Relaxed structures: R-3m NaTlO2(10-14) on Fd-3m Ge(110)

3 cells of NaTlO2(10-14) on 3 of Ge(110), with [20-2-1] along [1-1-2]; the film is strained by +4.1% and −2.7% in the plane and −0.2% along its normal. The learned potential PET-MAD placed the film on the substrate, for up to three pairs of terminations. DFT then relaxed up to 6 Å on each side of the interface, with the rest of the substrate held and the rest of the film rigid, and the same atoms of each slab alone.

The interface (66 Ge, 6 H, 30 Na, 60 O and 30 Tl atoms), relaxed in r2SCAN+rVV10:
192
Lattice="4.0008 5.658 0 -8.0016 5.658 0 0 0 60.48" pbc="T T F"
H 0.011 1.942 7.644
H -6 5.136 7.641
H -1.999 5.136 7.641
H 2.002 5.136 7.641
H -3.99 7.6 7.644
H 0.011 7.6 7.644
Ge -3.997 2.852 8.886
Ge 0.004 2.852 8.886
Ge -1.997 4.229 8.886
Ge 2.004 4.229 8.886
Ge -3.997 8.509 8.886
Ge -1.997 9.887 8.886
Ge 0.004 1.418 10.857
Ge -5.998 5.659 10.858
Ge -1.997 5.659 10.858
Ge 2.004 5.659 10.858
Ge -3.997 7.076 10.857
Ge 0.004 7.076 10.857
Ge -3.999 2.829 12.86
Ge 0.002 2.829 12.86
Ge -5.999 4.246 12.86
Ge -1.998 4.246 12.86
Ge 2.003 4.246 12.86
Ge -3.999 8.487 12.86
Ge 0 1.415 14.861
Ge -6.001 5.658 14.861
Ge -2 5.658 14.861
Ge 2 5.658 14.861
Ge -4.001 7.072 14.861
Ge 0 7.072 14.861
Ge -4.001 2.829 16.861
Ge 0 2.829 16.861
Ge -6.001 4.244 16.861
Ge -2 4.244 16.861
Ge 2 4.244 16.861
Ge -4.001 8.487 16.861
Ge 0 1.415 18.861
Ge -6.001 5.658 18.861
Ge -2 5.658 18.861
Ge 2 5.658 18.861
Ge -4.001 7.072 18.861
Ge 0 7.072 18.861
Ge -4.001 2.829 20.862
Ge 0 2.829 20.862
Ge -6.001 4.244 20.862
Ge -2 4.244 20.862
Ge 2 4.244 20.862
Ge -4.001 8.487 20.862
Ge 0 1.415 22.862
Ge -6.001 5.658 22.862
Ge -2 5.658 22.862
Ge 2 5.658 22.862
Ge -4.001 7.072 22.862
Ge 0 7.072 22.862
Ge 2.04 4.26 24.839
Ge -0.036 8.51 24.843
Ge 0.034 2.863 24.867
Ge -2.005 4.237 24.888
Ge -4.019 8.44 24.865
Ge -2.047 9.891 24.879
Ge 2.057 5.873 26.657
Ge -4.099 6.898 26.786
Ge -0.047 7.045 26.772
Ge 0.106 1.524 26.906
Ge -2.018 5.615 26.917
Ge -6.091 5.524 26.955
Ge -4.214 8.519 28.552
Ge 2.145 4.621 28.668
Ge 0.033 8.326 28.813
Ge 0.207 3.041 28.897
Ge -2.018 4.124 28.897
Ge -2.083 9.574 28.922
O 2.565 5.471 30.159
O 0.133 7.604 30.426
O 0.473 2.422 30.571
O -2.142 4.624 30.613
O -2.311 9.848 30.616
Na -1.743 2.095 31.189
Tl -5.151 8.397 31.165
Tl 0.317 5.205 31.341
Na -7.287 5.944 31.29
Tl -2.363 7.005 31.291
Na -4.292 4.149 31.495
O -4.922 6.302 31.807
O -5.329 8.701 33.525
O -1.779 2.257 33.738
Na -2.857 9.16 33.849
Tl 0.486 2.609 33.901
O -4.42 4.005 33.947
Tl -2.169 4.493 33.936
Na 2.425 5.374 33.937
O -7.236 6.035 33.936
Tl -4.847 6.349 33.901
O -2.554 6.652 33.93
O 0.048 4.765 33.96
Na -0.232 7.253 33.965
Tl -1.881 2.08 36.248
O 0.381 2.459 36.193
Tl -4.548 3.966 36.248
O -2.286 4.345 36.193
Na 0.119 4.909 36.248
Tl -7.216 5.852 36.248
O -4.953 6.231 36.193
Na -2.548 6.795 36.248
Na -5.215 8.681 36.248
O 2.522 5.472 36.303
O -0.145 7.358 36.303
O -2.813 9.244 36.303
O -1.969 1.964 38.551
Na 0.436 2.528 38.606
O -4.636 3.85 38.551
Na -2.231 4.414 38.606
Tl 2.437 5.357 38.606
O -7.304 5.736 38.551
Na -4.898 6.3 38.606
Tl -0.231 7.243 38.606
Tl -2.898 9.129 38.606
O 0.171 4.977 38.661
O -2.496 6.863 38.661
O -5.163 8.749 38.661
O 2.349 5.241 40.91
O -0.319 7.127 40.91
O -2.986 9.013 40.91
Na -1.914 2.033 40.965
O 0.488 2.596 41.02
Na -4.582 3.919 40.965
O -2.179 4.482 41.02
Tl 0.086 4.862 40.965
Na -7.249 5.805 40.965
O -4.846 6.368 41.02
Tl -2.581 6.748 40.965
Tl -5.248 8.634 40.965
Tl 0.403 2.481 43.323
Tl -2.264 4.367 43.323
O -0.002 4.746 43.268
Na 2.403 5.31 43.324
Tl -4.931 6.253 43.323
O -2.669 6.632 43.268
Na -0.264 7.196 43.324
O -5.336 8.518 43.268
Na -2.931 9.082 43.324
O -1.862 2.101 43.378
O -4.529 3.987 43.378
O -7.196 5.873 43.378
O 0.315 2.366 45.627
O -2.352 4.252 45.627
O -5.019 6.138 45.627
Tl -1.947 1.986 45.682
Tl -4.614 3.872 45.682
Na 0.053 4.816 45.682
O 2.456 5.378 45.737
Tl -7.282 5.758 45.682
Na -2.614 6.702 45.682
O -0.212 7.264 45.737
Na -5.281 8.588 45.682
O -2.879 9.15 45.737
O -2.035 1.871 47.985
Na 0.37 2.435 48.041
O -4.702 3.757 47.985
Na -2.297 4.321 48.041
Tl 2.371 5.263 48.04
O -7.37 5.643 47.985
Na -4.965 6.207 48.041
Tl -0.297 7.149 48.04
Tl -2.964 9.036 48.04
O 0.105 4.884 48.095
O -2.562 6.77 48.095
O -5.229 8.656 48.095
Na -1.973 1.949 50.381
O 0.429 2.522 50.407
Na -4.64 3.835 50.381
O -2.238 4.408 50.407
Tl 0.02 4.769 50.397
O 2.288 5.146 50.361
Na -7.307 5.721 50.381
O -4.906 6.294 50.407
Tl -2.647 6.655 50.397
O -0.379 7.032 50.361
Tl -5.315 8.541 50.397
O -3.046 8.918 50.361
Tl 0.313 2.353 52.721
Tl -2.354 4.239 52.721
O -0.097 4.607 52.726
Tl -5.021 6.125 52.721
O -2.764 6.494 52.726
O -5.432 8.38 52.726
O -1.878 2.081 52.817
O -4.545 3.967 52.817
Na 2.376 5.266 52.788
O -7.212 5.853 52.817
Na -0.291 7.152 52.788
Na -2.958 9.038 52.788

The strained slab of R-3m NaTlO2(10-14) alone (30 Na, 60 O and 30 Tl atoms), relaxed in r2SCAN+rVV10:
120
Lattice="4.0008 5.658 0 -8.0016 5.658 0 0 0 34.56" pbc="T T F"
Na -1.921 2.039 6.635
Na -4.589 3.925 6.635
O 2.346 5.227 6.611
Na -7.256 5.811 6.637
O -0.321 7.113 6.611
O -2.988 8.999 6.611
O 0.548 2.716 6.695
O -2.118 4.603 6.695
Tl 0.149 4.961 6.704
O -4.785 6.489 6.695
Tl -2.518 6.847 6.704
Tl -5.186 8.733 6.704
Tl 0.44 2.549 9.023
Tl -2.228 4.435 9.023
O 0.027 4.793 9.005
Na 2.433 5.361 9.047
Tl -4.895 6.321 9.023
O -2.64 6.679 9.006
Na -0.235 7.247 9.046
O -5.307 8.565 9.006
Na -2.902 9.134 9.047
O -1.827 2.174 9.06
O -4.494 4.06 9.06
O -7.161 5.945 9.06
O 0.354 2.435 11.328
O -2.313 4.321 11.328
O -4.98 6.207 11.328
Tl -1.908 2.055 11.383
Tl -4.575 3.941 11.383
Na 0.092 4.885 11.383
O 2.495 5.448 11.438
Tl -7.242 5.827 11.383
Na -2.575 6.771 11.383
O -0.172 7.334 11.438
Na -5.242 8.657 11.383
O -2.84 9.22 11.438
O -1.996 1.94 13.687
Na 0.409 2.504 13.742
O -4.663 3.826 13.687
Na -2.258 4.39 13.742
Tl 2.41 5.333 13.741
O -7.33 5.712 13.687
Na -4.925 6.276 13.742
Tl -0.257 7.219 13.741
Tl -2.925 9.105 13.741
O 0.145 4.953 13.797
O -2.523 6.839 13.797
O -5.19 8.725 13.797
O 2.322 5.217 16.045
O -0.345 7.103 16.045
O -3.013 8.989 16.045
Na -1.941 2.009 16.1
Na -4.608 3.895 16.1
Tl 0.06 4.838 16.1
Na -7.276 5.781 16.1
Tl -2.608 6.724 16.1
Tl -5.275 8.61 16.1
O 0.462 2.572 16.155
O -2.206 4.458 16.155
O -4.873 6.344 16.155
O -0.029 4.722 18.404
O -2.696 6.608 18.404
O -5.363 8.494 18.404
O -1.889 2.077 18.514
Tl 0.376 2.457 18.459
O -4.556 3.963 18.514
Tl -2.291 4.343 18.459
Na 2.377 5.286 18.459
O -7.223 5.849 18.514
Tl -4.958 6.229 18.459
Na -0.291 7.172 18.459
Na -2.958 9.058 18.459
Tl -1.974 1.962 20.817
O 0.288 2.341 20.762
Tl -4.641 3.848 20.817
O -2.379 4.227 20.762
Na 0.026 4.791 20.817
Tl -7.308 5.734 20.817
O -5.046 6.113 20.762
Na -2.641 6.677 20.817
Na -5.308 8.563 20.817
O 2.429 5.354 20.872
O -0.238 7.24 20.872
O -2.905 9.126 20.872
O -2.062 1.846 23.121
O -4.729 3.732 23.121
O -7.396 5.618 23.121
Na 0.343 2.41 23.176
Na -2.324 4.296 23.176
O 0.079 4.859 23.231
Tl 2.344 5.239 23.175
Na -4.991 6.182 23.176
O -2.589 6.745 23.231
Tl -0.323 7.125 23.175
O -5.256 8.631 23.231
Tl -2.991 9.011 23.175
Na -1.999 1.925 25.516
O 0.402 2.498 25.542
Na -4.667 3.811 25.516
O -2.265 4.384 25.542
Tl -0.007 4.745 25.533
O 2.261 5.122 25.496
Na -7.334 5.697 25.516
O -4.932 6.27 25.542
Tl -2.674 6.63 25.533
O -0.406 7.008 25.496
Tl -5.341 8.517 25.533
O -3.073 8.894 25.496
Tl 0.286 2.329 27.856
Tl -2.381 4.215 27.856
O -0.124 4.583 27.861
Na 2.35 5.242 27.923
Tl -5.048 6.101 27.856
O -2.791 6.469 27.861
Na -0.318 7.128 27.923
O -5.458 8.355 27.861
Na -2.985 9.014 27.923
O -1.905 2.057 27.953
O -4.572 3.943 27.953
O -7.239 5.829 27.953
